Relaxed structures: Cmcm VB(010) on Fm-3m Al(100)

8 cells of VB(010) on 9 of Al(100), with [10-1] along [011]; the film is strained by +0.9% and −1.6% in the plane and +0.2% along its normal. The learned potential PET-MAD placed the film on the substrate, for up to three pairs of terminations. DFT then relaxed up to 6 Å on each side of the interface, with the rest of the substrate held and the rest of the film rigid, and the same atoms of each slab alone.

The interface (54 Al, 48 B and 48 V atoms), relaxed in r2SCAN+rVV10:
150
Lattice="8.4381 0 0 0 8.4381 0 0 0 35.84" pbc="T T F"
Al 1.404 1.403 6.675
Al 4.217 1.403 6.675
Al 7.029 1.403 6.675
Al 1.404 4.216 6.675
Al 4.217 4.216 6.675
Al 7.029 4.216 6.675
Al 1.404 7.028 6.675
Al 4.217 7.028 6.675
Al 7.029 7.028 6.675
Al 2.81 2.811 8.705
Al 5.623 2.811 8.705
Al 8.435 2.811 8.705
Al 2.81 5.624 8.705
Al 5.623 5.624 8.705
Al 8.435 5.624 8.705
Al 2.81 8.436 8.705
Al 5.623 8.436 8.705
Al 8.435 8.436 8.705
Al 1.406 1.406 10.719
Al 4.219 1.406 10.719
Al 7.031 1.406 10.719
Al 1.406 4.219 10.719
Al 4.219 4.219 10.719
Al 7.031 4.219 10.719
Al 1.406 7.032 10.719
Al 4.219 7.032 10.719
Al 7.031 7.032 10.719
Al 0.003 0.002 12.709
Al 2.812 0 12.701
Al 5.622 -0.001 12.709
Al 2.811 2.81 12.709
Al 5.633 2.821 12.681
Al 8.433 2.818 12.682
Al 2.813 5.629 12.709
Al 5.63 5.621 12.682
Al 8.43 5.618 12.681
Al 1.349 1.464 14.617
Al 4.274 1.463 14.613
Al 7.031 4.22 14.587
Al 1.351 6.977 14.614
Al 4.275 6.976 14.617
Al 7.029 1.366 14.709
Al 1.448 4.222 14.71
Al 4.177 4.218 14.709
Al 7.034 7.074 14.709
Al 2.811 0.002 16.16
Al 5.629 2.819 16.599
Al 8.421 2.829 16.593
Al 5.639 5.612 16.593
Al 8.432 5.622 16.599
Al 5.136 0.008 17.226
Al 2.816 2.327 17.226
Al 2.806 6.116 17.226
Al 0.487 8.435 17.226
V 7.03 4.222 18.73
V 2.811 0.003 18.806
V 7.03 0.003 18.937
V 0.696 2.118 18.91
V 4.926 2.118 18.925
V 2.811 4.222 18.937
V 0.696 6.326 18.925
V 4.926 6.326 18.909
B 0.708 0 19.579
B 4.914 0.006 19.579
B 2.814 2.106 19.579
B 7.028 2.112 19.601
B 0.701 4.224 19.601
B 4.92 4.22 19.601
B 2.808 6.338 19.579
B 7.032 6.332 19.601
B 1.76 1.053 20.54
B 8.07 3.182 20.538
B 5.989 5.263 20.538
B 3.861 7.391 20.54
B 5.977 1.057 20.569
B 3.865 3.169 20.569
B 1.757 5.275 20.569
B 8.083 7.387 20.569
V 3.865 1.057 21.247
V 1.757 7.387 21.247
V 8.089 1.061 21.257
V 1.753 3.163 21.257
V 5.978 3.171 21.252
V 3.869 5.281 21.257
V 8.081 5.274 21.252
V 5.971 7.383 21.257
V 1.756 1.058 22.899
V 5.974 1.059 22.903
V 3.866 3.166 22.903
V 8.084 3.168 22.902
V 1.755 5.278 22.903
V 5.975 5.277 22.902
V 3.865 7.386 22.899
V 8.086 7.385 22.903
B 3.866 1.057 23.582
B 8.085 1.057 23.582
B 1.756 3.167 23.582
B 5.975 3.167 23.582
B 3.866 5.276 23.582
B 8.085 5.276 23.582
B 1.756 7.386 23.582
B 5.975 7.386 23.582
B 2.81 0.004 24.585
B 7.029 0.004 24.585
B 0.701 2.113 24.585
B 4.92 2.113 24.585
B 2.81 4.223 24.585
B 7.029 4.223 24.585
B 0.701 6.332 24.585
B 4.92 6.332 24.585
V 0.701 0.004 25.259
V 4.92 0.004 25.259
V 2.811 2.113 25.259
V 7.03 2.113 25.259
V 0.701 4.223 25.259
V 4.92 4.223 25.259
V 2.811 6.332 25.259
V 7.03 6.332 25.259
V 2.811 0.001 26.891
V 7.03 0.001 26.891
V 0.702 2.111 26.891
V 4.921 2.111 26.891
V 2.811 4.22 26.891
V 7.03 4.22 26.891
V 0.702 6.33 26.891
V 4.921 6.33 26.891
B 0.702 0.001 27.582
B 4.921 0.001 27.582
B 2.811 2.111 27.582
B 7.03 2.111 27.582
B 0.702 4.22 27.582
B 4.921 4.22 27.582
B 2.811 6.33 27.582
B 7.03 6.33 27.582
B 1.758 1.054 28.587
B 5.976 1.054 28.587
B 3.867 3.164 28.587
B 8.086 3.164 28.587
B 1.758 5.273 28.587
B 5.976 5.273 28.587
B 3.867 7.383 28.587
B 8.086 7.383 28.587
V 3.866 1.056 29.162
V 8.085 1.056 29.162
V 1.757 3.166 29.162
V 5.976 3.166 29.162
V 3.866 5.275 29.162
V 8.085 5.275 29.162
V 1.757 7.385 29.162
V 5.976 7.385 29.162

The strained slab of Cmcm VB(010) alone (48 B and 48 V atoms), relaxed in r2SCAN+rVV10:
96
Lattice="8.4381 0 0 0 8.4381 0 0 0 24" pbc="T T F"
V 2.81 0.006 6.855
V 7.029 0.006 6.855
V 0.7 2.115 6.855
V 4.919 2.115 6.855
V 2.81 4.225 6.855
V 7.029 4.225 6.855
V 0.7 6.333 6.855
V 4.919 6.333 6.855
B 0.7 0.005 7.486
B 4.919 0.005 7.486
B 2.81 2.115 7.486
B 7.029 2.115 7.486
B 0.7 4.224 7.486
B 4.919 4.224 7.486
B 2.81 6.334 7.486
B 7.029 6.334 7.486
B 1.755 1.06 8.476
B 5.974 1.06 8.476
B 3.865 3.17 8.476
B 8.084 3.17 8.476
B 1.755 5.279 8.476
B 5.974 5.279 8.476
B 3.865 7.389 8.476
B 8.084 7.389 8.476
V 3.865 1.06 9.166
V 8.084 1.06 9.166
V 1.755 3.17 9.166
V 5.974 3.17 9.166
V 3.865 5.279 9.166
V 8.084 5.279 9.166
V 1.755 7.389 9.166
V 5.974 7.389 9.166
V 1.755 1.06 10.821
V 5.974 1.06 10.821
V 3.865 3.17 10.821
V 8.084 3.17 10.821
V 1.755 5.279 10.821
V 5.974 5.279 10.821
V 3.865 7.389 10.821
V 8.084 7.389 10.821
B 3.865 1.06 11.499
B 8.084 1.06 11.499
B 1.755 3.169 11.499
B 5.974 3.169 11.499
B 3.865 5.279 11.499
B 8.084 5.279 11.499
B 1.755 7.388 11.499
B 5.974 7.388 11.499
B 2.809 0.006 12.503
B 7.028 0.006 12.503
B 0.7 2.116 12.503
B 4.919 2.116 12.503
B 2.809 4.225 12.503
B 7.028 4.225 12.503
B 0.7 6.335 12.503
B 4.919 6.335 12.503
V 0.7 0.006 13.176
V 4.919 0.006 13.176
V 2.81 2.115 13.176
V 7.029 2.115 13.176
V 0.7 4.225 13.176
V 4.919 4.225 13.176
V 2.81 6.335 13.176
V 7.029 6.335 13.176
V 2.81 0.004 14.809
V 7.029 0.004 14.809
V 0.701 2.113 14.809
V 4.92 2.113 14.809
V 2.81 4.223 14.809
V 7.029 4.223 14.809
V 0.701 6.332 14.809
V 4.92 6.332 14.809
B 0.701 0.003 15.5
B 4.92 0.003 15.5
B 2.81 2.113 15.5
B 7.029 2.113 15.5
B 0.701 4.223 15.5
B 4.92 4.223 15.5
B 2.81 6.332 15.5
B 7.029 6.332 15.5
B 1.756 1.057 16.505
B 5.976 1.057 16.505
B 3.866 3.166 16.505
B 8.085 3.166 16.505
B 1.756 5.276 16.505
B 5.976 5.276 16.505
B 3.866 7.385 16.505
B 8.085 7.385 16.505
V 3.865 1.058 17.079
V 8.084 1.058 17.079
V 1.756 3.168 17.079
V 5.975 3.168 17.079
V 3.865 5.277 17.079
V 8.084 5.277 17.079
V 1.756 7.387 17.079
V 5.975 7.387 17.079

The interface (54 Al, 48 B and 48 V atoms), relaxed in r2SCAN+rVV10:
150
Lattice="8.4381 0 0 0 8.4381 0 0 0 35.84" pbc="T T F"
Al 1.404 1.403 6.747
Al 4.217 1.403 6.747
Al 7.029 1.403 6.747
Al 1.404 4.216 6.747
Al 4.217 4.216 6.747
Al 7.029 4.216 6.747
Al 1.404 7.028 6.747
Al 4.217 7.028 6.747
Al 7.029 7.028 6.747
Al 2.81 2.811 8.776
Al 5.623 2.811 8.776
Al 8.435 2.811 8.776
Al 2.81 5.624 8.776
Al 5.623 5.624 8.776
Al 8.435 5.624 8.776
Al 2.81 8.436 8.776
Al 5.623 8.436 8.776
Al 8.435 8.436 8.776
Al 1.406 1.406 10.79
Al 4.219 1.406 10.79
Al 7.031 1.406 10.79
Al 1.406 4.219 10.79
Al 4.219 4.219 10.79
Al 7.031 4.219 10.79
Al 1.406 7.032 10.79
Al 4.219 7.032 10.79
Al 7.031 7.032 10.79
Al 8.437 2.813 12.722
Al 2.82 2.806 12.755
Al 5.616 2.82 12.754
Al 2.822 5.636 12.798
Al 5.62 5.63 12.789
Al 8.43 5.634 12.754
Al 0.006 8.43 12.755
Al 2.816 8.434 12.79
Al 5.614 8.428 12.797
Al 1.386 1.426 14.65
Al 7.051 1.429 14.632
Al 1.382 4.199 14.632
Al 7.048 4.202 14.649
Al 4.203 1.425 14.739
Al 4.231 4.202 14.738
Al 1.386 7.046 14.739
Al 7.047 7.018 14.738
Al 4.217 7.033 14.852
Al 8.409 0.13 16.644
Al 2.68 2.84 16.645
Al 5.751 2.791 16.645
Al 8.433 2.815 16.606
Al 0.019 5.498 16.646
Al 5.746 0.125 16.67
Al 2.653 0.158 16.708
Al 2.687 5.504 16.67
Al 5.777 5.471 16.707
B 7.33 1.72 18.225
B 1.087 3.915 18.227
B 3.166 1.705 18.42
B 5.249 3.929 18.416
B 7.316 5.995 18.416
B 1.102 8.078 18.419
B 3.194 6.024 18.61
B 5.22 8.05 18.608
V 1.05 1.757 18.865
V 7.366 3.878 18.863
V 5.25 1.742 18.971
V 3.166 3.894 18.972
V 1.065 5.995 18.973
V 7.351 8.079 18.971
V 5.251 5.993 19.116
V 3.164 8.08 19.12
V 3.154 1.762 20.633
V 7.366 1.757 20.562
V 1.049 3.878 20.562
V 5.261 3.874 20.631
V 7.371 5.983 20.631
V 1.044 8.091 20.633
V 3.158 5.987 20.715
V 5.257 8.087 20.713
B 1.036 1.771 21.255
B 5.265 1.766 21.291
B 3.151 3.87 21.291
B 7.379 3.865 21.254
B 1.04 5.98 21.292
B 5.272 5.972 21.345
B 3.143 8.102 21.346
B 7.374 8.094 21.291
B 8.421 0.719 22.306
B 2.088 2.824 22.307
B 6.327 2.812 22.306
B 8.432 4.917 22.306
B 4.201 0.722 22.354
B 4.215 4.914 22.354
B 2.084 7.044 22.354
B 6.33 7.03 22.353
V 2.086 0.721 23.011
V 6.323 0.714 23.009
V 4.208 2.818 23.008
V 8.426 2.818 22.991
V 2.092 4.922 23.01
V 6.329 4.915 23.01
V 4.208 7.037 23.026
V 8.426 7.037 23.008
V 4.207 0.709 24.635
V 8.426 0.709 24.635
V 2.098 2.818 24.635
V 6.317 2.818 24.635
V 4.207 4.928 24.635
V 8.426 4.928 24.635
V 2.098 7.037 24.635
V 6.317 7.037 24.635
B 2.099 0.708 25.313
B 6.318 0.708 25.313
B 4.208 2.817 25.313
B 8.428 2.817 25.313
B 2.099 4.927 25.313
B 6.318 4.927 25.313
B 4.208 7.036 25.313
B 8.428 7.036 25.313
B 3.153 1.762 26.342
B 7.372 1.762 26.342
B 1.044 3.872 26.342
B 5.263 3.872 26.342
B 3.153 5.981 26.342
B 7.372 5.981 26.342
B 1.044 8.091 26.342
B 5.263 8.091 26.342
V 1.044 1.762 26.97
V 5.263 1.762 26.97
V 3.154 3.872 26.97
V 7.372 3.872 26.97
V 1.044 5.981 26.97
V 5.263 5.981 26.97
V 3.154 8.091 26.97
V 7.372 8.091 26.97
V 3.154 1.764 28.724
V 7.373 1.764 28.724
V 1.044 3.874 28.724
V 5.263 3.874 28.724
V 3.154 5.983 28.724
V 7.373 5.983 28.724
V 1.044 8.093 28.724
V 5.263 8.093 28.724
B 1.045 1.762 29.08
B 5.264 1.762 29.08
B 3.155 3.872 29.08
B 7.374 3.872 29.08
B 1.045 5.981 29.08
B 5.264 5.981 29.08
B 3.155 8.091 29.08
B 7.374 8.091 29.08

The strained slab of Cmcm VB(010) alone (48 B and 48 V atoms), relaxed in r2SCAN+rVV10:
96
Lattice="8.4381 0 0 0 8.4381 0 0 0 24" pbc="T T F"
B 3.151 1.765 6.653
B 7.37 1.765 6.653
B 1.041 3.874 6.653
B 5.26 3.874 6.653
B 3.151 5.984 6.653
B 7.37 5.984 6.653
B 1.041 8.093 6.653
B 5.26 8.093 6.653
V 1.041 1.765 7.103
V 5.26 1.765 7.103
V 3.15 3.875 7.103
V 7.37 3.875 7.103
V 1.041 5.984 7.103
V 5.26 5.984 7.103
V 3.15 8.094 7.103
V 7.37 8.094 7.103
V 3.15 1.765 8.846
V 7.369 1.765 8.846
V 1.04 3.874 8.846
V 5.26 3.874 8.846
V 3.15 5.984 8.846
V 7.369 5.984 8.846
V 1.04 8.093 8.846
V 5.26 8.093 8.846
B 1.04 1.765 9.468
B 5.26 1.765 9.468
B 3.15 3.874 9.468
B 7.369 3.874 9.468
B 1.04 5.984 9.468
B 5.26 5.984 9.468
B 3.15 8.093 9.468
B 7.369 8.093 9.468
B 4.205 0.71 10.509
B 8.424 0.71 10.509
B 2.095 2.82 10.509
B 6.314 2.82 10.509
B 4.205 4.929 10.509
B 8.424 4.929 10.509
B 2.095 7.039 10.509
B 6.314 7.039 10.509
V 2.095 0.71 11.186
V 6.314 0.71 11.186
V 4.205 2.82 11.186
V 8.424 2.82 11.186
V 2.095 4.929 11.186
V 6.314 4.929 11.186
V 4.205 7.039 11.186
V 8.424 7.039 11.186
V 4.205 0.711 12.816
V 8.424 0.711 12.816
V 2.095 2.82 12.816
V 6.314 2.82 12.816
V 4.205 4.93 12.816
V 8.424 4.93 12.816
V 2.095 7.039 12.816
V 6.314 7.039 12.816
B 2.096 0.71 13.494
B 6.315 0.71 13.494
B 4.206 2.819 13.494
B 8.425 2.819 13.494
B 2.096 4.929 13.494
B 6.315 4.929 13.494
B 4.206 7.038 13.494
B 8.425 7.038 13.494
B 3.151 1.764 14.523
B 7.37 1.764 14.523
B 1.041 3.873 14.523
B 5.26 3.873 14.523
B 3.151 5.983 14.523
B 7.37 5.983 14.523
B 1.041 8.093 14.523
B 5.26 8.093 14.523
V 1.041 1.764 15.151
V 5.26 1.764 15.151
V 3.151 3.873 15.151
V 7.37 3.873 15.151
V 1.041 5.983 15.151
V 5.26 5.983 15.151
V 3.151 8.092 15.151
V 7.37 8.092 15.151
V 3.151 1.766 16.905
V 7.37 1.766 16.905
V 1.041 3.876 16.905
V 5.261 3.876 16.905
V 3.151 5.985 16.905
V 7.37 5.985 16.905
V 1.041 8.095 16.905
V 5.261 8.095 16.905
B 1.043 1.764 17.261
B 5.262 1.764 17.261
B 3.152 3.874 17.261
B 7.371 3.874 17.261
B 1.043 5.983 17.261
B 5.262 5.983 17.261
B 3.152 8.093 17.261
B 7.371 8.093 17.261
